Relaxed structures: Pm-3m ThTe(100) on Ia-3d Y3Al5O12(100)

10 cells of ThTe(100) on 1 of Y3Al5O12(100), with [03-1] along [001]; the film is strained by −1.7% and −1.7% in the plane and +1.7% along its normal. The learned potential PET-MAD placed the film on the substrate, for up to three pairs of terminations. DFT then relaxed up to 6 Å on each side of the interface, with the rest of the substrate held and the rest of the film rigid, and the same atoms of each slab alone.

The interface (70 Al, 168 O, 30 Te, 30 Th and 42 Y atoms), relaxed in r2SCAN+rVV10:
340
Lattice="11.9803 0 0 0 11.9803 0 0 0 46.08" pbc="T T F"
O 3.439 8.163 6.73
Y 3.051 6.218 7.011
O 6.467 0.231 7.27
O 0.71 5.678 7.317
O 5.258 6.114 7.377
Al 8.243 7.058 7.386
O 7.055 8.278 7.65
O 9.736 7.795 7.826
O 8.181 5.45 7.929
O 1.259 9.338 7.912
O 10.672 3.393 7.976
O 4.756 2.677 8.072
O 2.216 1.452 8.224
Al 3.095 9.035 8.209
Al 6.03 1.472 8.339
O 3.797 10.694 8.323
Y 6.052 10.543 8.407
Al 11.917 4.566 8.451
Al 5.759 7.373 8.486
Y 0.175 7.465 8.473
Y 5.931 4.468 8.59
Y 0.064 1.6 8.662
Al 9.174 2.773 8.733
Al 3.051 2.941 8.735
O 7.38 2.679 8.757
O 9.759 1.133 8.898
O 3.469 4.728 8.851
O 2.385 7.197 8.948
Al 9.351 9.175 8.901
O 8.444 10.629 8.935
O 1.111 3.478 9.219
O 4.723 8.543 9.224
Al 0.687 10.15 9.295
O 11.034 9.409 9.425
O 11.26 5.708 9.689
Y 3.119 0.079 9.798
O 5.476 0.472 9.753
O 6.52 6.376 9.793
O 0.582 11.776 9.768
Al 9.02 11.941 9.948
Al 2.938 5.939 10.027
Y 8.964 5.95 10.045
O 9.313 3.623 10.35
O 2.216 9.74 10.311
O 3.353 2.392 10.428
O 8.681 8.306 10.351
O 5.647 4.16 10.925
O 6.375 10.197 10.919
O 11.594 1.82 10.973
O 0.379 7.727 11.008
O 7.821 0.639 11.128
O 1.749 5.366 11.204
O 4.16 6.527 11.173
O 10.181 11.38 11.199
Y 4.468 9.026 11.435
Al 5.993 0 11.483
Al 5.955 6.003 11.528
Al 11.968 5.985 11.535
Al 7.481 8.982 11.534
Al 0 0.039 11.576
Y 1.491 2.988 11.578
Al 4.508 2.977 11.587
Y 7.472 2.958 11.597
Al 10.475 3.022 11.57
Y 10.499 8.947 11.676
Al 1.444 8.953 11.664
O 1.763 0.623 11.947
O 7.78 5.383 11.903
O 10.187 6.591 11.924
O 4.196 11.361 11.869
O 6.319 7.794 12.148
O 5.641 1.784 12.208
O 11.581 4.232 12.168
O 0.322 10.181 12.227
O 9.354 2.389 12.761
O 3.363 3.601 12.761
O 2.627 8.379 12.761
O 8.617 9.591 12.761
Al 2.995 0 13.046
Y 8.985 0 13.046
Y 2.995 5.99 13.046
Al 8.985 5.99 13.046
O 11.374 0.368 13.331
O 5.384 5.622 13.331
O 0.606 6.359 13.331
O 6.596 11.612 13.331
O 1.213 2.627 13.938
O 7.203 3.363 13.938
O 10.768 8.617 13.938
O 4.777 9.354 13.938
O 3.601 1.213 14.175
O 9.591 4.777 14.175
O 8.379 7.203 14.175
O 2.389 10.768 14.175
Al 0 1.498 14.544
Y 5.99 1.498 14.544
Al 2.995 2.995 14.544
Al 8.985 2.995 14.544
Y 0 4.493 14.544
Al 5.99 4.493 14.544
Al 0 7.488 14.544
Y 5.99 7.488 14.544
Al 2.995 8.985 14.544
Al 8.985 8.985 14.544
Y 0 10.483 14.544
Al 5.99 10.483 14.544
O 8.379 1.213 14.912
O 2.389 4.777 14.912
O 3.601 7.203 14.912
O 9.591 10.768 14.912
O 10.768 2.627 15.15
O 4.777 3.363 15.15
O 1.213 8.617 15.15
O 7.203 9.354 15.15
O 0.606 0.368 15.756
O 6.596 5.622 15.756
O 11.374 6.359 15.756
O 5.384 11.612 15.756
Y 2.995 0 16.041
Al 8.985 0 16.041
Al 2.995 5.99 16.041
Y 8.985 5.99 16.041
O 2.627 2.389 16.326
O 8.617 3.601 16.326
O 9.354 8.379 16.326
O 3.363 9.591 16.326
O 6.359 1.782 16.933
O 0.368 4.208 16.933
O 5.622 7.772 16.933
O 11.612 10.198 16.933
O 10.198 0.606 17.17
O 4.208 5.384 17.17
O 1.782 6.596 17.17
O 7.772 11.374 17.17
Al 0 0 17.539
Al 5.99 0 17.539
Al 1.498 2.995 17.539
Y 4.493 2.995 17.539
Al 7.488 2.995 17.539
Y 10.483 2.995 17.539
Al 0 5.99 17.539
Al 5.99 5.99 17.539
Y 1.498 8.985 17.539
Al 4.493 8.985 17.539
Y 7.488 8.985 17.539
Al 10.483 8.985 17.539
O 4.208 0.606 17.907
O 10.198 5.384 17.907
O 7.772 6.596 17.907
O 1.782 11.374 17.907
O 0.368 1.782 18.145
O 6.359 4.208 18.145
O 11.612 7.772 18.145
O 5.622 10.198 18.145
O 8.617 2.389 18.752
O 2.627 3.601 18.752
O 3.363 8.379 18.752
O 9.354 9.591 18.752
Al 2.995 0 19.036
Y 8.985 0 19.036
Y 2.995 5.99 19.036
Al 8.985 5.99 19.036
O 6.596 0.368 19.321
O 0.606 5.622 19.321
O 5.384 6.359 19.321
O 11.374 11.612 19.321
O 4.777 2.627 19.928
O 10.768 3.363 19.928
O 7.203 8.617 19.928
O 1.213 9.354 19.928
O 2.389 1.213 20.166
O 8.379 4.777 20.166
O 9.591 7.203 20.166
O 3.601 10.768 20.166
Y 0 1.498 20.534
Al 5.99 1.498 20.534
Al 2.995 2.995 20.534
Al 8.985 2.995 20.534
Al 0 4.493 20.534
Y 5.99 4.493 20.534
Y 0 7.488 20.534
Al 5.99 7.488 20.534
Al 2.995 8.985 20.534
Al 8.985 8.985 20.534
Al 0 10.483 20.534
Y 5.99 10.483 20.534
O 9.591 1.213 20.902
O 3.601 4.777 20.902
O 2.389 7.203 20.902
O 8.379 10.768 20.902
O 7.203 2.627 21.14
O 1.213 3.363 21.14
O 4.777 8.617 21.14
O 10.768 9.354 21.14
O 5.384 0.368 21.747
O 11.374 5.622 21.747
O 6.596 6.359 21.747
O 0.606 11.612 21.747
Y 2.995 0 22.031
Al 8.985 0 22.031
Al 2.995 5.99 22.031
Y 8.985 5.99 22.031
O 3.363 2.389 22.316
O 9.354 3.601 22.316
O 8.617 8.379 22.316
O 2.627 9.591 22.316
O 11.625 1.789 22.893
O 5.647 4.203 22.892
O 0.357 7.774 22.919
O 6.357 10.194 22.922
O 7.779 0.586 23.2
O 1.787 5.402 23.184
O 4.2 6.591 23.186
O 10.193 11.373 23.184
Al 11.97 0.014 23.537
Y 1.486 3.03 23.472
Al 4.517 2.996 23.475
Y 7.501 2.956 23.515
Al 10.505 3.004 23.498
Al 0.008 5.997 23.537
Al 5.984 5.977 23.505
Al 1.491 8.979 23.508
Y 4.491 8.976 23.504
Al 7.5 9.002 23.531
Y 10.483 8.996 23.537
Al 5.998 11.967 23.552
O 1.786 0.575 23.891
O 7.776 5.393 23.897
O 10.202 6.596 23.911
O 4.202 11.36 23.898
O 5.602 1.776 24.127
O 11.59 4.239 24.117
O 6.37 7.774 24.111
O 0.387 10.198 24.13
O 3.391 3.651 24.648
O 9.386 2.398 24.688
O 2.603 8.374 24.735
O 8.616 9.584 24.776
Al 8.992 5.971 25.036
Al 2.988 11.955 25.034
Y 2.989 5.962 25.178
Y 8.993 11.949 25.183
O 11.367 0.381 25.337
O 5.38 5.626 25.301
O 0.644 6.363 25.351
O 6.558 11.6 25.358
O 1.174 2.637 25.708
O 7.188 3.398 25.832
O 10.803 8.598 25.913
O 4.764 9.365 25.873
O 3.548 1.228 26.136
O 9.574 4.773 26.212
O 8.404 7.188 26.165
O 2.449 10.783 26.241
Al 2.959 2.964 26.261
Al 9.016 2.997 26.378
Y 6.037 7.476 26.376
Al 3.002 8.991 26.426
Y 5.916 1.526 26.502
Y 0.034 4.469 26.516
Al 5.991 4.488 26.487
Al 0.063 7.529 26.538
Al 8.995 8.949 26.543
Y 0.03 10.519 26.466
Al 0.119 1.474 26.609
Al 5.925 10.491 26.582
O 8.293 1.338 26.762
O 2.342 4.572 26.948
O 3.695 7.286 26.938
O 9.685 10.645 27.025
O 10.774 2.631 27.106
O 4.716 3.416 27.084
O 7.141 9.322 27.12
O 1.276 8.66 27.177
O 6.784 5.475 27.745
O 5.231 11.651 27.743
O 11.405 6.433 27.764
Y 9.141 6.058 28.079
Th 2.632 0.294 28.277
O 9.156 8.373 28.38
Al 8.25 1.444 28.584
Th 2.954 3.731 29.135
Th 3.716 7.033 29.194
Th 9.724 10.673 29.309
Th 10.937 2.584 29.549
Th 7.133 8.387 29.477
Th 1.347 9.495 29.636
Th 6.741 4.093 29.737
Th 5.895 0.007 29.908
Th 0.269 6.152 29.885
Te 9.427 5.097 31.415
Te 11.777 0.228 31.587
Te 8.182 1.61 31.696
Te 5.832 6.409 31.744
Te 10.669 8.669 31.727
Te 3.329 11.139 31.67
Te 4.682 2.701 31.751
Te 1.028 3.844 31.819
Te 2.223 7.51 31.971
Te 7.098 10.01 32.018
Th 2.224 1.513 33.566
Th 10.607 2.704 33.585
Th 7.047 3.964 33.594
Th 3.452 5.098 33.577
Th 8.239 7.534 33.616
Th 4.626 8.737 33.589
Th 1.024 9.943 33.631
Th 5.812 0.367 33.701
Th 11.785 6.292 33.662
Th 9.469 11.133 33.663
Te 11.818 0.343 35.579
Te 8.224 1.541 35.579
Te 4.63 2.739 35.579
Te 1.036 3.937 35.579
Te 9.422 5.135 35.579
Te 5.828 6.333 35.579
Te 2.234 7.531 35.579
Te 10.62 8.729 35.579
Te 7.026 9.927 35.579
Te 3.432 11.125 35.579
Th 5.823 0.349 37.647
Th 2.228 1.547 37.647
Th 10.615 2.745 37.647
Th 7.021 3.943 37.647
Th 3.427 5.141 37.647
Th 11.813 6.339 37.647
Th 8.219 7.537 37.647
Th 4.625 8.735 37.647
Th 1.03 9.933 37.647
Th 9.417 11.131 37.647
Te 11.812 0.345 39.397
Te 8.218 1.543 39.397
Te 4.623 2.741 39.397
Te 1.029 3.939 39.397
Te 9.416 5.137 39.397
Te 5.822 6.335 39.397
Te 2.228 7.534 39.397
Te 10.614 8.732 39.397
Te 7.02 9.93 39.397
Te 3.426 11.128 39.397

The strained slab of Pm-3m ThTe(100) alone (30 Te and 30 Th atoms), relaxed in r2SCAN+rVV10:
60
Lattice="11.9803 0 0 0 11.9803 0 0 0 23.04" pbc="T T F"
Th 5.965 0.336 6.729
Th 2.371 1.534 6.729
Th 10.757 2.733 6.73
Th 7.163 3.931 6.729
Th 3.569 5.129 6.729
Th 11.955 6.327 6.73
Th 8.362 7.525 6.73
Th 4.767 8.723 6.729
Th 1.173 9.921 6.73
Th 9.559 11.119 6.73
Te 11.955 0.336 8.547
Te 8.361 1.534 8.547
Te 4.767 2.732 8.547
Te 1.173 3.93 8.547
Te 9.559 5.128 8.548
Te 5.965 6.326 8.547
Te 2.371 7.524 8.547
Te 10.757 8.722 8.548
Te 7.163 9.92 8.548
Te 3.569 11.118 8.547
Th 5.965 0.335 10.501
Th 2.371 1.533 10.501
Th 10.758 2.731 10.501
Th 7.163 3.929 10.501
Th 3.569 5.127 10.501
Th 11.955 6.325 10.501
Th 8.361 7.523 10.501
Th 4.767 8.721 10.501
Th 1.173 9.919 10.501
Th 9.559 11.117 10.501
Te 11.956 0.334 12.447
Te 8.362 1.532 12.447
Te 4.768 2.73 12.447
Te 1.174 3.928 12.447
Te 9.56 5.126 12.447
Te 5.966 6.324 12.447
Te 2.372 7.522 12.447
Te 10.758 8.72 12.447
Te 7.164 9.918 12.447
Te 3.57 11.116 12.447
Th 5.961 0.34 14.515
Th 2.367 1.538 14.515
Th 10.753 2.736 14.515
Th 7.159 3.934 14.515
Th 3.565 5.132 14.515
Th 11.951 6.33 14.515
Th 8.357 7.528 14.515
Th 4.763 8.726 14.515
Th 1.169 9.924 14.515
Th 9.555 11.122 14.515
Te 11.95 0.337 16.265
Te 8.356 1.535 16.265
Te 4.762 2.733 16.265
Te 1.167 3.931 16.265
Te 9.554 5.129 16.265
Te 5.96 6.327 16.265
Te 2.366 7.525 16.265
Te 10.752 8.723 16.265
Te 7.158 9.921 16.265
Te 3.564 11.119 16.265
